Relaxed structures from a DFT study of these cases:
- N in place of one Ti atom in the top plane of the Si/Ti-terminated C54-TiSi2(131) surface; axes a < b < c
- N in place of one Ti atom 0.6 Å below the Si/Ti-terminated C54-TiSi2(131) surface; axes a < b < c
- N in place of one Ti atom 2.8 Å below the Si/Ti-terminated C54-TiSi2(131) surface; axes a < b < c
- N in place of one Ti atom 4.6 Å below the Si/Ti-terminated C54-TiSi2(131) surface; axes a < b < c

They can include metastable forms, forms that only their symmetry keeps from distorting, and reference structures, such as a clean host or a free molecule. Many lattices were held, and may come from another functional. Learned potentials proposed many of the starting structures, and made any amorphous part.

A slab (1 N, 40 Si and 19 Ti atoms), relaxed in rev-vdW-DF2 with the first 18 atoms held:
60
Lattice="8.3057 0 0 -4.139 8.8658 0 0 0 23.3" pbc="T T F"
Si -1.577 3.965 5.5
Si 1.216 3.954 5.54
Ti 3.972 3.96 5.52
Ti -2.25 8.393 5.52
Si 0.507 8.398 5.5
Si 3.299 8.387 5.54
Si 0.493 1.588 6.075
Si 3.285 1.577 6.115
Ti 6.042 1.582 6.095
Ti -0.18 6.015 6.095
Si 2.576 6.021 6.075
Si 5.368 6.01 6.115
Ti -0.194 3.316 7.821
Si 2.562 3.321 7.801
Si 5.355 3.31 7.841
Si -0.868 7.743 7.841
Ti 1.889 7.749 7.821
Si 4.646 7.754 7.801
Si 4.611 0.953 8.318
Si -1.616 5.392 8.316
Ti 1.866 0.943 8.368
Si 7.42 0.932 8.378
Si 1.195 5.366 8.381
Ti 3.947 5.374 8.358
Si 1.169 2.663 10.139
Ti 3.933 2.68 10.083
Si 6.708 2.664 10.08
Ti -2.254 7.099 10.12
Si 0.479 7.108 10.083
Si 3.27 7.094 10.124
Si 0.468 0.3 10.64
Si 3.259 0.3 10.682
Ti 6.006 0.293 10.744
Ti -0.211 4.738 10.711
Si 2.547 4.721 10.659
Si 5.348 4.717 10.675
Si 2.545 2.028 12.348
Si 5.296 2.1 12.315
Ti -0.232 1.987 12.446
Ti 1.844 6.412 12.376
Si 4.672 6.416 12.377
Si -0.837 6.467 12.535
Si 3.375 8.42 12.849
Si 1.187 4.019 13.04
Si -1.638 4.069 12.995
Ti 3.914 4.085 13.003
Ti -2.286 8.517 12.973
Si 0.498 8.565 13.021
Si 1.27 1.522 14.638
Si 0.435 5.734 14.633
Si 3.136 5.917 14.598
N 5.265 0.204 14.668
Ti -2.28 5.928 14.679
Si 6.838 1.003 14.832
Ti 3.865 1.477 14.762
Ti -0.371 3.322 15.196
Si 5.276 3.596 15.245
Si 4.284 7.99 15.201
Si 2.459 3.662 15.361
Si -1.741 8.353 15.628

A slab (1 N, 40 Si and 19 Ti atoms), relaxed in rev-vdW-DF2 with the first 18 atoms held:
60
Lattice="8.3057 0 0 -4.139 8.8658 0 0 0 23.3" pbc="T T F"
Si -1.577 3.965 5.5
Si 1.216 3.954 5.54
Ti 3.972 3.96 5.52
Ti -2.25 8.393 5.52
Si 0.507 8.398 5.5
Si 3.299 8.387 5.54
Si 0.493 1.588 6.075
Si 3.285 1.577 6.115
Ti 6.042 1.582 6.095
Ti -0.18 6.015 6.095
Si 2.576 6.021 6.075
Si 5.368 6.01 6.115
Ti -0.194 3.316 7.821
Si 2.562 3.321 7.801
Si 5.355 3.31 7.841
Si -0.868 7.743 7.841
Ti 1.889 7.749 7.821
Si 4.646 7.754 7.801
Si 4.607 0.953 8.325
Si -1.612 5.39 8.33
Ti 1.867 0.939 8.354
Si 7.425 0.931 8.376
Si 1.201 5.361 8.391
Ti 3.947 5.371 8.384
Si 1.177 2.663 10.114
Ti 3.951 2.679 10.096
Si 6.705 2.67 10.073
Ti -2.262 7.097 10.122
Si 0.491 7.089 10.104
Si 3.262 7.085 10.145
Si 0.453 0.286 10.648
Si 3.286 0.29 10.699
Ti 6.012 0.287 10.69
Ti -0.214 4.721 10.696
Si 2.542 4.733 10.692
Si 5.339 4.726 10.706
Ti -0.213 2.026 12.39
Si 2.537 2.044 12.355
Si 5.353 2.035 12.421
Si -0.832 6.419 12.523
Ti 1.87 6.44 12.531
Si 4.628 6.452 12.458
Ti -2.279 8.527 12.886
Si 0.394 8.566 12.891
Si -1.638 4.077 12.973
Ti 3.934 4.066 12.983
Si 3.344 8.528 12.979
Si 1.183 4.022 13.072
Si 1.222 1.417 14.637
Si 6.606 1.366 14.555
Ti 3.927 1.444 14.655
Ti -2.274 5.869 14.699
N 1.842 6.645 14.725
Si 0.33 5.817 14.794
Si 3.34 5.78 14.833
Ti -0.268 3.393 15.235
Si -3.586 8.006 15.193
Si 2.504 3.497 15.304
Si 5.317 3.514 15.276
Si -1.109 8.047 15.321

A slab (1 N, 40 Si and 19 Ti atoms), relaxed in rev-vdW-DF2 with the first 18 atoms held:
60
Lattice="8.3057 0 0 -4.139 8.8658 0 0 0 23.3" pbc="T T F"
Si -1.577 3.965 5.5
Si 1.216 3.954 5.54
Ti 3.972 3.96 5.52
Ti -2.25 8.393 5.52
Si 0.507 8.398 5.5
Si 3.299 8.387 5.54
Si 0.493 1.588 6.075
Si 3.285 1.577 6.115
Ti 6.042 1.582 6.095
Ti -0.18 6.015 6.095
Si 2.576 6.021 6.075
Si 5.368 6.01 6.115
Ti -0.194 3.316 7.821
Si 2.562 3.321 7.801
Si 5.355 3.31 7.841
Si -0.868 7.743 7.841
Ti 1.889 7.749 7.821
Si 4.646 7.754 7.801
Si 4.612 0.955 8.327
Si -1.607 5.39 8.324
Ti 1.867 0.939 8.362
Si 7.424 0.934 8.378
Si 1.198 5.366 8.386
Ti 3.948 5.375 8.377
Si 1.176 2.657 10.124
Ti 3.945 2.677 10.099
Si 6.705 2.671 10.072
Ti -2.275 7.102 10.11
Si 0.491 7.103 10.095
Si 3.271 7.089 10.16
Si 0.463 0.285 10.669
Si 3.275 0.289 10.7
Ti 6.015 0.296 10.69
Ti -0.206 4.728 10.698
Si 2.544 4.732 10.679
Si 5.333 4.729 10.696
Ti -0.225 2.012 12.397
Si 2.556 2.033 12.363
Si 5.357 2.031 12.437
Ti 1.851 6.446 12.442
Si -0.853 6.459 12.446
Si 4.628 6.478 12.407
Si 0.438 8.54 12.919
Si -1.614 4.083 12.952
Ti 3.932 4.09 13.015
Ti -2.27 8.531 12.974
Si 3.275 8.504 13.01
Si 1.193 4.035 13.056
Si 6.604 1.398 14.604
Si 1.073 1.4 14.663
Ti 3.913 1.423 14.676
Ti -2.362 5.842 14.672
Si 0.409 5.872 14.686
Si 3.057 5.83 14.763
Ti -0.27 3.458 15.228
Si 2.502 3.486 15.249
Si 5.356 3.452 15.218
Si -0.821 7.916 15.328
N 4.302 6.602 15.676
Si -3.137 8.101 15.688

A slab (1 N, 40 Si and 19 Ti atoms), relaxed in rev-vdW-DF2 with the first 18 atoms held:
60
Lattice="8.3057 0 0 -4.139 8.8658 0 0 0 23.3" pbc="T T F"
Si -1.577 3.965 5.5
Si 1.216 3.954 5.54
Ti 3.972 3.96 5.52
Ti -2.25 8.393 5.52
Si 0.507 8.398 5.5
Si 3.299 8.387 5.54
Si 0.493 1.588 6.075
Si 3.285 1.577 6.115
Ti 6.042 1.582 6.095
Ti -0.18 6.015 6.095
Si 2.576 6.021 6.075
Si 5.368 6.01 6.115
Ti -0.194 3.316 7.821
Si 2.562 3.321 7.801
Si 5.355 3.31 7.841
Si -0.868 7.743 7.841
Ti 1.889 7.749 7.821
Si 4.646 7.754 7.801
Si 4.61 0.958 8.319
Si -1.612 5.389 8.324
Ti 1.863 0.942 8.362
Si 7.423 0.931 8.369
Si 1.199 5.367 8.388
Ti 3.942 5.372 8.36
Si 1.197 2.655 10.14
Ti 3.967 2.677 10.116
Si 6.723 2.656 10.095
Ti -2.274 7.106 10.098
Si 0.49 7.096 10.105
Si 3.26 7.096 10.134
Si 0.438 0.295 10.654
Si 3.258 0.302 10.672
Ti 6.008 0.295 10.674
Ti -0.201 4.715 10.704
Si 2.56 4.733 10.685
Si 5.377 4.716 10.688
Si 4.612 6.49 12.232
Ti -0.212 1.991 12.436
Si 2.592 2.076 12.405
Si -0.899 6.461 12.399
Si 5.388 2.009 12.481
Ti 1.86 6.449 12.48
Si 0.427 8.536 12.927
Ti -2.281 8.556 12.899
Si -1.615 4.083 12.958
Ti 3.957 4.145 13.047
Si 1.196 4.031 13.087
Si 3.357 8.427 13.183
Si 6.653 1.312 14.645
Si 1.248 1.446 14.629
Si 0.128 5.83 14.584
Ti 3.997 1.456 14.693
Si 2.828 5.59 14.94
N 4.628 5.515 14.993
Si 5.526 3.978 15.137
Si -3.378 7.32 15.055
Ti 1.683 7.8 15.171
Ti -0.28 3.357 15.271
Si -1.091 7.989 15.3
Si 2.466 3.321 15.502

A slab (1 N, 40 Si and 19 Ti atoms), relaxed in rev-vdW-DF2 with the first 18 atoms held:
60
Lattice="8.3057 0 0 -4.139 8.8658 0 0 0 23.3" pbc="T T F"
Si -1.577 3.965 5.5
Si 1.216 3.954 5.54
Ti 3.972 3.96 5.52
Ti -2.25 8.393 5.52
Si 0.507 8.398 5.5
Si 3.299 8.387 5.54
Si 0.493 1.588 6.075
Si 3.285 1.577 6.115
Ti 6.042 1.582 6.095
Ti -0.18 6.015 6.095
Si 2.576 6.021 6.075
Si 5.368 6.01 6.115
Ti -0.194 3.316 7.821
Si 2.562 3.321 7.801
Si 5.355 3.31 7.841
Si -0.868 7.743 7.841
Ti 1.889 7.749 7.821
Si 4.646 7.754 7.801
Si 4.609 0.957 8.324
Si -1.611 5.389 8.32
Ti 1.866 0.94 8.365
Si 7.421 0.93 8.378
Si 1.201 5.366 8.378
Ti 3.945 5.375 8.355
Si 1.184 2.661 10.135
Ti 3.953 2.668 10.11
Si 6.708 2.659 10.088
Ti -2.27 7.105 10.093
Si 0.484 7.091 10.101
Si 3.303 7.092 10.15
Si 2.541 4.737 10.637
Si 0.481 0.306 10.684
Si 3.249 0.295 10.689
Ti 6.014 0.284 10.68
Ti -0.221 4.72 10.687
Si 5.353 4.721 10.678
Si 4.654 6.457 12.313
Si 2.551 2.024 12.395
Si 5.36 2.04 12.42
Ti -0.233 2.062 12.414
Si -0.871 6.456 12.412
Ti 1.893 6.455 12.43
Ti 3.901 4.093 12.941
Si 1.209 4.054 13
Si -1.682 4.158 13.017
Si 0.448 8.518 12.968
Si 3.337 8.485 13.036
Ti -2.287 8.529 13.092
Si 6.567 1.46 14.528
Si 0.436 5.817 14.589
Ti 3.994 1.503 14.662
Si 1.226 1.566 14.672
Si 3.147 5.734 14.75
Si 5.345 3.961 15.117
Ti 1.866 7.84 15.178
Ti -0.359 3.488 15.256
N -2.355 7.305 15.25
Si -0.794 7.998 15.306
Si 4.481 8.182 15.285
Si 2.559 3.465 15.426

A slab (1 N, 40 Si and 19 Ti atoms), relaxed in rev-vdW-DF2 with the first 18 atoms held:
60
Lattice="8.3057 0 0 -4.139 8.8658 0 0 0 23.3" pbc="T T F"
Si -1.577 3.965 5.5
Si 1.216 3.954 5.54
Ti 3.972 3.96 5.52
Ti -2.25 8.393 5.52
Si 0.507 8.398 5.5
Si 3.299 8.387 5.54
Si 0.493 1.588 6.075
Si 3.285 1.577 6.115
Ti 6.042 1.582 6.095
Ti -0.18 6.015 6.095
Si 2.576 6.021 6.075
Si 5.368 6.01 6.115
Ti -0.194 3.316 7.821
Si 2.562 3.321 7.801
Si 5.355 3.31 7.841
Si -0.868 7.743 7.841
Ti 1.889 7.749 7.821
Si 4.646 7.754 7.801
Si 4.609 0.956 8.321
Si -1.607 5.389 8.332
Ti 1.862 0.94 8.356
Si 7.42 0.933 8.378
Si 1.203 5.365 8.384
Ti 3.947 5.375 8.375
Si 1.181 2.666 10.119
Ti 3.954 2.679 10.103
Si 6.705 2.667 10.087
Ti -2.276 7.099 10.108
Si 0.487 7.086 10.099
Si 3.291 7.084 10.17
Si 0.465 0.307 10.65
Si 3.259 0.295 10.661
Ti 6.009 0.286 10.654
Ti -0.218 4.717 10.706
Si 2.544 4.739 10.672
Si 5.344 4.728 10.723
Ti -0.208 2.035 12.411
Si 2.559 2.033 12.369
Si 5.39 2.029 12.413
Si -0.874 6.464 12.429
Ti 1.862 6.451 12.465
Si 4.659 6.461 12.452
Si 0.441 8.544 12.894
Si 1.217 4.03 13.044
Si -1.639 4.142 13.04
Ti 3.928 4.066 12.977
Si 3.281 8.514 12.96
Ti -2.277 8.55 12.951
Ti 3.956 1.43 14.643
Si 6.58 1.419 14.559
Si 0.368 5.796 14.621
Si 1.121 1.4 14.731
Si 3.194 5.709 14.742
Si 5.411 3.734 15.129
Ti 1.826 7.845 15.17
Ti -0.29 3.435 15.263
Si 2.524 3.428 15.343
Si -0.888 7.896 15.265
Si -3.227 7.978 15.379
N 3.606 7.103 15.739

A slab (1 N, 40 Si and 19 Ti atoms), relaxed in rev-vdW-DF2 with the first 18 atoms held:
60
Lattice="8.3057 0 0 -4.139 8.8658 0 0 0 23.3" pbc="T T F"
Si -1.577 3.965 5.5
Si 1.216 3.954 5.54
Ti 3.972 3.96 5.52
Ti -2.25 8.393 5.52
Si 0.507 8.398 5.5
Si 3.299 8.387 5.54
Si 0.493 1.588 6.075
Si 3.285 1.577 6.115
Ti 6.042 1.582 6.095
Ti -0.18 6.015 6.095
Si 2.576 6.021 6.075
Si 5.368 6.01 6.115
Ti -0.194 3.316 7.821
Si 2.562 3.321 7.801
Si 5.355 3.31 7.841
Si -0.868 7.743 7.841
Ti 1.889 7.749 7.821
Si 4.646 7.754 7.801
Ti 1.858 0.942 8.346
Si 4.607 0.959 8.333
Si -1.604 5.384 8.314
Si 7.419 0.931 8.381
Si 1.222 5.357 8.39
Ti 3.958 5.369 8.377
Si 0.467 7.086 10.034
Si 6.711 2.649 10.105
Si 1.225 2.696 10.131
Ti 3.936 2.701 10.108
Ti -2.274 7.107 10.07
Si 3.29 7.086 10.095
Si 0.467 0.323 10.643
Si 5.351 4.724 10.645
Si 3.262 0.295 10.663
Ti -0.22 4.717 10.68
Ti 6.019 0.254 10.761
Si 2.503 4.834 10.829
Ti -0.183 2.119 12.422
Si 2.491 2.082 12.381
Si 5.343 2.068 12.438
Si 4.72 6.41 12.36
Si -0.92 6.381 12.467
N 1.888 7.876 12.812
Si 0.292 8.653 12.838
Si -1.641 4.092 13.007
Ti 3.935 4.086 12.986
Si 1.228 4.269 13.003
Ti -2.272 8.495 12.955
Si 3.478 8.627 13.012
Si 6.594 1.456 14.648
Si 1.214 1.4 14.689
Ti 3.919 1.437 14.658
Ti -2.263 5.818 14.721
Ti 1.859 7.817 14.783
Si 3.43 5.725 14.952
Si 0.39 5.779 14.962
Ti -0.278 3.438 15.208
Si 2.461 3.517 15.21
Si -0.78 7.881 15.168
Si 4.512 7.888 15.15
Si 5.202 3.545 15.342

A slab (1 N, 40 Si and 19 Ti atoms), relaxed in rev-vdW-DF2 with the first 18 atoms held:
60
Lattice="8.3057 0 0 -4.139 8.8658 0 0 0 23.3" pbc="T T F"
Si -1.577 3.965 5.5
Si 1.216 3.954 5.54
Ti 3.972 3.96 5.52
Ti -2.25 8.393 5.52
Si 0.507 8.398 5.5
Si 3.299 8.387 5.54
Si 0.493 1.588 6.075
Si 3.285 1.577 6.115
Ti 6.042 1.582 6.095
Ti -0.18 6.015 6.095
Si 2.576 6.021 6.075
Si 5.368 6.01 6.115
Ti -0.194 3.316 7.821
Si 2.562 3.321 7.801
Si 5.355 3.31 7.841
Si -0.868 7.743 7.841
Ti 1.889 7.749 7.821
Si 4.646 7.754 7.801
Si 4.595 0.97 8.325
Si -1.602 5.382 8.302
Ti 1.863 0.931 8.355
Si 7.426 0.928 8.385
Si 1.208 5.365 8.379
Ti 3.941 5.38 8.394
Si 1.18 2.615 10.14
Ti 3.917 2.707 10.135
Si 6.728 2.655 10.105
Ti -2.225 7.102 10.081
Si 0.499 7.1 10.067
Si 3.334 7.119 10.133
Si 5.392 4.704 10.594
Si 0.475 0.252 10.722
Si 3.28 0.301 10.687
Ti 6.001 0.34 10.654
Ti -0.202 4.702 10.66
Si 2.419 4.826 10.823
N 3.159 6.266 11.996
Si 4.983 6.354 12.307
Si 2.501 2.045 12.386
Ti -0.257 1.938 12.454
Si 5.304 2.023 12.47
Si -0.689 6.376 12.5
Si 2.713 7.872 12.759
Si -1.636 4.052 12.935
Ti 3.893 4.17 12.945
Si 0.451 8.508 12.941
Si 1.143 4.074 12.954
Ti -2.182 8.482 12.982
Ti -2.305 5.805 14.639
Si 1.18 1.361 14.688
Ti 3.881 1.372 14.676
Si 6.561 1.41 14.729
Si 4.27 7.97 14.681
Si 0.398 5.798 14.794
Si 2.42 3.523 15.135
Si 3.413 5.71 15.12
Ti -0.282 3.41 15.191
Si 5.197 3.511 15.266
Si -0.842 7.866 15.269
Ti 1.81 7.86 15.252

A slab (1 N, 40 Si and 19 Ti atoms), relaxed in rev-vdW-DF2 with the first 18 atoms held:
60
Lattice="8.3057 0 0 -4.139 8.8658 0 0 0 23.3" pbc="T T F"
Si -1.577 3.965 5.5
Si 1.216 3.954 5.54
Ti 3.972 3.96 5.52
Ti -2.25 8.393 5.52
Si 0.507 8.398 5.5
Si 3.299 8.387 5.54
Si 0.493 1.588 6.075
Si 3.285 1.577 6.115
Ti 6.042 1.582 6.095
Ti -0.18 6.015 6.095
Si 2.576 6.021 6.075
Si 5.368 6.01 6.115
Ti -0.194 3.316 7.821
Si 2.562 3.321 7.801
Si 5.355 3.31 7.841
Si -0.868 7.743 7.841
Ti 1.889 7.749 7.821
Si 4.646 7.754 7.801
Ti 1.862 0.948 8.34
Si 4.578 0.989 8.256
Si 7.442 0.954 8.316
Si -1.63 5.38 8.322
Ti 3.954 5.353 8.345
Si 1.2 5.351 8.37
Si 0.359 7.072 10.01
Si 6.68 2.501 10.147
Si 1.188 2.692 10.08
Ti 3.952 2.695 10.073
Si 3.404 7.047 10.137
Ti -2.27 7.167 10.095
N 1.877 7.837 10.389
Si 2.562 4.718 10.63
Si 0.537 0.399 10.676
Si 3.178 0.38 10.708
Ti -0.23 4.691 10.651
Si 5.39 4.718 10.668
Si 5.367 1.955 12.283
Ti 1.889 6.517 12.328
Si 4.627 6.505 12.335
Si 2.539 2.078 12.408
Si -0.861 6.458 12.398
Ti -0.188 2.083 12.466
Si -1.67 4.102 12.909
Ti 3.946 4.109 12.922
Si 1.211 4.129 12.993
Si 0.405 8.511 13.018
Ti -2.282 8.565 13.023
Si 3.384 8.526 13.183
Ti 3.935 1.472 14.597
Si 6.551 1.5 14.559
Ti -2.248 5.896 14.619
Si 0.413 5.904 14.644
Si 3.349 5.86 14.686
Si 1.222 1.453 14.758
Ti -0.271 3.495 15.169
Si 2.525 3.565 15.218
Si 5.241 3.595 15.234
Ti 1.856 7.916 15.201
Si -0.848 7.993 15.25
Si 4.561 7.951 15.297

A slab (1 N, 40 Si and 19 Ti atoms), relaxed in rev-vdW-DF2 with the first 18 atoms held:
60
Lattice="8.3057 0 0 -4.139 8.8658 0 0 0 23.3" pbc="T T F"
Si -1.577 3.965 5.5
Si 1.216 3.954 5.54
Ti 3.972 3.96 5.52
Ti -2.25 8.393 5.52
Si 0.507 8.398 5.5
Si 3.299 8.387 5.54
Si 0.493 1.588 6.075
Si 3.285 1.577 6.115
Ti 6.042 1.582 6.095
Ti -0.18 6.015 6.095
Si 2.576 6.021 6.075
Si 5.368 6.01 6.115
Ti -0.194 3.316 7.821
Si 2.562 3.321 7.801
Si 5.355 3.31 7.841
Si -0.868 7.743 7.841
Ti 1.889 7.749 7.821
Si 4.646 7.754 7.801
Si 4.552 0.952 8.247
Si 7.488 0.908 8.271
Si -1.608 5.403 8.32
Ti 1.87 0.94 8.352
Si 1.192 5.381 8.424
Ti 3.941 5.391 8.38
Si 6.727 2.816 9.977
Si 1.184 2.696 10.131
Ti 4.004 2.689 10.126
Ti -2.265 7.13 10.09
Si 0.612 7.256 10.186
Si 3.152 7.262 10.155
Si 2.557 4.79 10.645
Si 0.529 0.308 10.682
Si 3.201 0.318 10.672
Ti -0.191 4.801 10.691
Si 5.333 4.792 10.689
N 6.024 1.62 11.021
Ti -0.279 2.064 12.387
Si 2.531 2.071 12.362
Si -0.934 6.45 12.446
Si 4.636 6.51 12.364
Si 5.317 2.087 12.538
Ti 1.897 6.443 12.49
Si -1.664 4.137 12.968
Ti 3.9 4.156 12.951
Si 0.384 8.429 12.97
Ti -2.295 8.556 12.997
Si 1.176 4.076 13.05
Si 3.37 8.483 13.152
Ti 3.948 1.4 14.549
Si 6.581 1.456 14.617
Si 1.217 1.435 14.744
Ti -2.275 5.852 14.698
Si 0.363 5.869 14.691
Si 3.336 5.837 14.763
Ti -0.281 3.458 15.233
Si 2.524 3.498 15.24
Ti 1.827 7.884 15.208
Si 5.214 3.531 15.278
Si -3.717 7.972 15.285
Si -0.926 7.983 15.263
